Relaxed crystal structures

In2Te3 (P61), relaxed in r2SCAN+rVV10:
{"group": "P6_1", "cell": {"a": 7.695, "c": 21.038}, "sites": [["In", "6a", 0.0146, 0.315, 0], ["In", "6a", 0.0126, 0.6773, 0.1324], ["Te", "6a", 0.0241, 0.6583, 0.3465], ["Te", "6a", 0.0504, 0.702, -0.0022], ["Te", "6a", 0.0773, 0.3529, 0.1453]]}
